Relaxed structures: Fm-3m Au(111) on P21 HfZrO4(001) [ferroelectric hafnia (100)]

10 cells of Au(111) on 3 of HfZrO4(001), with [1-21] along [010]; the film is strained by +4.0% and +0.5% in the plane and −2.9% along its normal. The learned potential PET-MAD placed the film on the substrate, for up to three pairs of terminations. DFT then relaxed up to 6 Å on each side of the interface, with the rest of the substrate held and the rest of the film rigid, and the same atoms of each slab alone.

The interface (Au50Hf24O96Zr24), relaxed in r2SCAN+rVV10:
194
Lattice="0 5.0603 0 -15.1181 0 0 0 0 46.08" pbc="T T F"
O -10.112 1.251 7.032
O -5.072 1.251 7.032
O -0.033 1.251 7.032
O -12.567 3.938 7.206
O -7.528 3.938 7.206
O -2.488 3.938 7.206
Zr -11.299 2.526 7.989
Zr -6.26 2.526 7.989
Zr -1.22 2.526 7.989
Zr -13.898 0.051 8.14
Zr -8.858 0.051 8.14
Zr -3.819 0.051 8.14
O -12.832 1.614 8.842
O -7.792 1.614 8.842
O -2.753 1.614 8.842
O -10.16 3.786 9.113
O -5.121 3.786 9.113
O -0.081 3.786 9.113
O -10.202 1.265 9.636
O -5.163 1.265 9.636
O -0.124 1.265 9.636
O -12.806 4.186 9.96
O -7.767 4.186 9.96
O -2.727 4.186 9.96
Hf -13.917 2.529 10.567
Hf -8.878 2.529 10.567
Hf -3.839 2.529 10.567
Hf -11.258 0.02 10.885
Hf -6.219 0.02 10.885
Hf -1.18 0.02 10.885
O -12.291 1.747 11.461
O -7.251 1.747 11.461
O -2.212 1.747 11.461
O -14.929 3.791 11.87
O -9.89 3.791 11.87
O -4.85 3.791 11.87
O -14.936 1.266 12.187
O -9.897 1.266 12.187
O -4.858 1.266 12.187
O -12.224 4.362 12.673
O -7.185 4.362 12.673
O -2.145 4.362 12.673
Zr -11.259 2.51 13.204
Zr -6.22 2.51 13.204
Zr -1.181 2.51 13.204
Zr -13.943 5.04 13.534
Zr -8.904 5.04 13.534
Zr -3.864 5.04 13.534
O -12.979 1.832 14.064
O -7.939 1.832 14.064
O -2.9 1.832 14.064
O -10.276 3.784 14.607
O -5.237 3.784 14.607
O -0.197 3.784 14.607
O -10.285 1.252 14.777
O -5.246 1.252 14.777
O -0.206 1.252 14.777
O -12.945 4.335 15.302
O -7.906 4.335 15.302
O -2.866 4.335 15.302
Hf -13.954 2.516 15.825
Hf -8.915 2.516 15.825
Hf -3.876 2.516 15.825
Hf -11.247 5.046 16.16
Hf -6.208 5.046 16.16
Hf -1.168 5.046 16.16
O -12.256 1.805 16.682
O -7.217 1.805 16.682
O -2.177 1.805 16.682
O -14.916 3.782 17.207
O -9.877 3.782 17.207
O -4.837 3.782 17.207
O -14.925 1.254 17.377
O -9.886 1.254 17.377
O -4.846 1.254 17.377
O -12.223 4.362 17.92
O -7.183 4.362 17.92
O -2.144 4.362 17.92
Zr -11.258 2.51 18.45
Zr -6.219 2.51 18.45
Zr -1.18 2.51 18.45
Zr -13.942 5.04 18.781
Zr -8.902 5.04 18.781
Zr -3.863 5.04 18.781
O -12.977 1.832 19.311
O -7.938 1.832 19.311
O -2.899 1.832 19.311
O -10.275 3.784 19.854
O -5.236 3.784 19.854
O -0.196 3.784 19.854
O -10.284 1.252 20.024
O -5.245 1.252 20.024
O -0.205 1.252 20.024
O -12.944 4.335 20.549
O -7.905 4.335 20.549
O -2.865 4.335 20.549
Hf -13.953 2.516 21.071
Hf -8.914 2.516 21.071
Hf -3.874 2.516 21.071
Hf -11.246 5.046 21.407
Hf -6.207 5.046 21.407
Hf -1.167 5.046 21.407
O -12.255 1.805 21.929
O -7.216 1.805 21.929
O -2.176 1.805 21.929
O -14.945 3.782 22.378
O -9.879 3.798 22.407
O -4.829 3.799 22.412
O -14.944 1.228 22.746
O -9.919 1.261 22.714
O -4.856 1.261 22.705
O -12.272 4.274 23.141
O -7.197 4.321 23.154
O -2.146 4.345 23.185
Zr -11.297 2.525 23.747
Zr -1.205 2.535 23.701
Zr -6.211 2.552 23.73
Zr -3.807 0.037 24.049
Zr -8.873 5.052 24.015
Zr -13.936 4.962 24.066
O -7.841 1.738 24.602
O -2.832 1.79 24.631
O -12.837 1.58 24.664
O -15.041 3.485 24.9
O -10.152 3.757 24.967
O -5.12 3.834 24.98
O -10.166 1.202 25.526
O -5.181 1.285 25.493
O -0.103 0.98 25.723
O -12.74 4.024 25.779
O -7.757 4.176 25.79
O -2.635 4.212 25.873
Hf -13.891 2.452 26.419
Hf -8.848 2.571 26.395
Hf -3.825 2.652 26.388
Hf -11.278 4.989 26.645
Hf -6.259 0.029 26.658
Hf -1.274 0.012 27.047
O -7.479 1.483 27.322
O -12.512 1.336 27.382
O -2.679 1.458 27.417
O -15.098 3.587 27.517
O -10.117 3.648 27.535
O -5.082 3.75 27.537
Au -0.498 1.137 29.712
Au -12.608 1.214 29.795
Au -9.59 1.209 29.819
Au -6.579 1.18 29.792
Au -3.551 1.271 29.831
Au -14.126 3.697 29.82
Au -8.059 3.745 29.844
Au -11.124 3.768 29.824
Au -2.067 3.821 29.78
Au -5.071 3.762 29.863
Au -14.142 1.983 32.082
Au -11.113 1.996 32.102
Au -8.083 2.001 32.112
Au -5.05 1.998 32.092
Au -1.996 2.021 32.086
Au -12.629 4.523 32.08
Au -9.596 4.527 32.124
Au -6.563 4.54 32.125
Au -3.534 4.539 32.118
Au -0.523 4.534 32.122
Au -14.123 0.282 34.384
Au -11.099 0.282 34.384
Au -8.075 0.282 34.384
Au -5.052 0.282 34.384
Au -2.028 0.282 34.384
Au -12.611 2.812 34.384
Au -9.587 2.812 34.384
Au -6.563 2.812 34.384
Au -3.54 2.812 34.384
Au -0.516 2.812 34.384
Au -12.611 1.115 36.679
Au -9.587 1.115 36.679
Au -6.564 1.115 36.679
Au -3.54 1.115 36.679
Au -0.516 1.115 36.679
Au -14.123 3.645 36.679
Au -11.099 3.645 36.679
Au -8.076 3.645 36.679
Au -5.052 3.645 36.679
Au -2.028 3.645 36.679
Au -14.122 1.945 39.023
Au -11.099 1.945 39.023
Au -8.075 1.945 39.023
Au -5.051 1.945 39.023
Au -2.028 1.945 39.023
Au -12.61 4.476 39.023
Au -9.587 4.476 39.023
Au -6.563 4.476 39.023
Au -3.54 4.476 39.023
Au -0.516 4.476 39.023

The strained slab of Fm-3m Au(111) alone (Au50), relaxed in r2SCAN+rVV10:
50
Lattice="0 5.0603 0 -15.1181 0 0 0 0 22.4" pbc="T T F"
Au -12.636 1.2 6.616
Au -9.611 1.2 6.614
Au -6.589 1.2 6.614
Au -3.565 1.201 6.614
Au -0.543 1.199 6.614
Au -14.15 3.729 6.615
Au -11.124 3.731 6.615
Au -8.1 3.73 6.614
Au -5.076 3.731 6.614
Au -2.054 3.73 6.614
Au -14.149 1.999 8.917
Au -11.124 2 8.917
Au -8.101 2.001 8.918
Au -5.078 2 8.917
Au -2.054 2.001 8.918
Au -12.637 4.529 8.917
Au -9.613 4.53 8.917
Au -6.589 4.53 8.918
Au -3.566 4.53 8.917
Au -0.543 4.53 8.918
Au -14.148 0.289 11.199
Au -11.125 0.289 11.199
Au -8.101 0.289 11.199
Au -5.077 0.289 11.199
Au -2.054 0.289 11.199
Au -12.636 2.819 11.199
Au -9.613 2.819 11.199
Au -6.589 2.819 11.199
Au -3.566 2.819 11.199
Au -0.542 2.819 11.199
Au -12.637 1.122 13.493
Au -9.613 1.122 13.493
Au -6.589 1.122 13.493
Au -3.566 1.122 13.493
Au -0.542 1.122 13.493
Au -14.149 3.652 13.493
Au -11.125 3.652 13.493
Au -8.101 3.652 13.493
Au -5.078 3.652 13.493
Au -2.054 3.652 13.493
Au -14.148 1.953 15.838
Au -11.124 1.953 15.838
Au -8.101 1.953 15.838
Au -5.077 1.953 15.838
Au -2.054 1.953 15.838
Au -12.636 4.483 15.838
Au -9.613 4.483 15.838
Au -6.589 4.483 15.838
Au -3.565 4.483 15.838
Au -0.542 4.483 15.838

The interface (Au50Hf24O96Zr24), relaxed in r2SCAN+rVV10:
194
Lattice="0 5.0603 0 -15.1181 0 0 0 0 46.08" pbc="T T F"
O -15.111 1.216 7.012
O -10.071 1.216 7.012
O -5.032 1.216 7.012
O -12.633 3.902 7.202
O -7.593 3.902 7.202
O -2.554 3.902 7.202
Hf -13.911 2.496 7.941
Hf -8.872 2.496 7.941
Hf -3.832 2.496 7.941
Hf -11.309 0.032 8.124
Hf -6.269 0.032 8.124
Hf -1.23 0.032 8.124
O -12.409 1.572 8.808
O -7.369 1.572 8.808
O -2.33 1.572 8.808
O -15.017 3.769 9.049
O -9.978 3.769 9.049
O -4.938 3.769 9.049
O -15.022 1.246 9.595
O -9.982 1.246 9.595
O -4.943 1.246 9.595
O -12.342 4.206 9.937
O -7.303 4.206 9.937
O -2.263 4.206 9.937
Zr -11.287 2.51 10.552
Zr -6.247 2.51 10.552
Zr -1.208 2.51 10.552
Zr -13.929 0.005 10.843
Zr -8.889 0.005 10.843
Zr -3.85 0.005 10.843
O -12.946 1.769 11.433
O -7.906 1.769 11.433
O -2.867 1.769 11.433
O -10.257 3.786 11.867
O -5.218 3.786 11.867
O -0.178 3.786 11.867
O -10.275 1.26 12.171
O -5.236 1.26 12.171
O -0.196 1.26 12.171
O -12.946 4.335 12.649
O -7.907 4.335 12.649
O -2.868 4.335 12.649
Hf -13.955 2.516 13.171
Hf -8.916 2.516 13.171
Hf -3.877 2.516 13.171
Hf -11.248 5.046 13.507
Hf -6.209 5.046 13.507
Hf -1.169 5.046 13.507
O -12.257 1.805 14.029
O -7.218 1.805 14.029
O -2.179 1.805 14.029
O -14.917 3.782 14.554
O -9.878 3.782 14.554
O -4.838 3.782 14.554
O -14.926 1.254 14.724
O -9.887 1.254 14.724
O -4.847 1.254 14.724
O -12.224 4.362 15.267
O -7.185 4.362 15.267
O -2.145 4.362 15.267
Zr -11.259 2.51 15.797
Zr -6.22 2.51 15.797
Zr -1.181 2.51 15.797
Zr -13.943 5.04 16.128
Zr -8.904 5.04 16.128
Zr -3.864 5.04 16.128
O -12.979 1.832 16.658
O -7.939 1.832 16.658
O -2.9 1.832 16.658
O -10.276 3.784 17.201
O -5.237 3.784 17.201
O -0.197 3.784 17.201
O -10.285 1.252 17.371
O -5.246 1.252 17.371
O -0.206 1.252 17.371
O -12.945 4.335 17.896
O -7.906 4.335 17.896
O -2.866 4.335 17.896
Hf -13.954 2.516 18.418
Hf -8.915 2.516 18.418
Hf -3.876 2.516 18.418
Hf -11.247 5.046 18.754
Hf -6.208 5.046 18.754
Hf -1.168 5.046 18.754
O -12.256 1.805 19.276
O -7.217 1.805 19.276
O -2.177 1.805 19.276
O -14.916 3.782 19.801
O -9.877 3.782 19.801
O -4.837 3.782 19.801
O -14.925 1.254 19.971
O -9.886 1.254 19.971
O -4.846 1.254 19.971
O -12.223 4.362 20.514
O -7.183 4.362 20.514
O -2.144 4.362 20.514
Zr -11.258 2.51 21.044
Zr -6.219 2.51 21.044
Zr -1.18 2.51 21.044
Zr -13.942 5.04 21.374
Zr -8.902 5.04 21.374
Zr -3.863 5.04 21.374
O -12.977 1.832 21.905
O -7.938 1.832 21.905
O -2.899 1.832 21.905
O -10.258 3.786 22.382
O -5.234 3.794 22.392
O -0.187 3.795 22.389
O -10.267 1.24 22.731
O -5.229 1.253 22.703
O -0.181 1.256 22.714
O -12.905 4.27 23.119
O -7.893 4.308 23.144
O -2.843 4.288 23.131
Hf -13.922 2.541 23.692
Hf -8.892 2.544 23.678
Hf -3.869 2.548 23.688
Hf -6.253 0.015 24.026
Hf -11.262 5.005 24.038
Hf -1.197 5.046 24.014
O -12.377 1.625 24.608
O -7.295 1.742 24.579
O -2.292 1.684 24.593
O -15.022 3.745 24.937
O -10.015 3.655 24.943
O -4.931 3.795 24.943
O -15.049 1.19 25.486
O -4.952 1.242 25.457
O -9.991 1.102 25.557
O -12.404 4.106 25.732
O -7.355 4.225 25.792
O -2.273 4.181 25.764
Zr -11.316 2.505 26.39
Zr -6.276 2.6 26.382
Zr -1.234 2.55 26.403
Zr -13.913 5.004 26.632
Zr -3.825 5.056 26.613
Zr -8.857 5.034 26.816
O -7.602 1.502 27.328
O -2.651 1.488 27.317
O -12.655 1.371 27.357
O -15.038 3.623 27.512
O -10.157 3.668 27.542
O -4.996 3.717 27.513
Au -9.423 1.123 29.742
Au -3.368 1.142 29.79
Au -12.453 1.178 29.796
Au -6.386 1.202 29.811
Au -0.355 1.173 29.783
Au -13.94 3.733 29.82
Au -10.934 3.676 29.83
Au -4.88 3.7 29.844
Au -1.884 3.706 29.831
Au -7.882 3.766 29.773
Au -13.958 1.967 32.095
Au -10.922 1.956 32.079
Au -7.929 1.984 32.086
Au -4.886 1.969 32.09
Au -1.853 1.968 32.102
Au -12.435 4.495 32.08
Au -9.412 4.501 32.114
Au -6.407 4.504 32.112
Au -3.381 4.507 32.109
Au -0.349 4.501 32.116
Au -13.959 0.254 34.379
Au -10.935 0.254 34.379
Au -7.911 0.254 34.379
Au -4.888 0.254 34.379
Au -1.864 0.254 34.379
Au -12.447 2.784 34.379
Au -9.423 2.784 34.379
Au -6.399 2.784 34.379
Au -3.376 2.784 34.379
Au -0.352 2.784 34.379
Au -12.447 1.087 36.673
Au -9.423 1.087 36.673
Au -6.4 1.087 36.673
Au -3.376 1.087 36.673
Au -0.353 1.087 36.673
Au -13.959 3.617 36.673
Au -10.935 3.617 36.673
Au -7.912 3.617 36.673
Au -4.888 3.617 36.673
Au -1.864 3.617 36.673
Au -13.958 1.917 39.018
Au -10.935 1.917 39.018
Au -7.911 1.917 39.018
Au -4.887 1.917 39.018
Au -1.864 1.917 39.018
Au -12.446 4.447 39.018
Au -9.423 4.447 39.018
Au -6.399 4.447 39.018
Au -3.376 4.447 39.018
Au -0.352 4.447 39.018
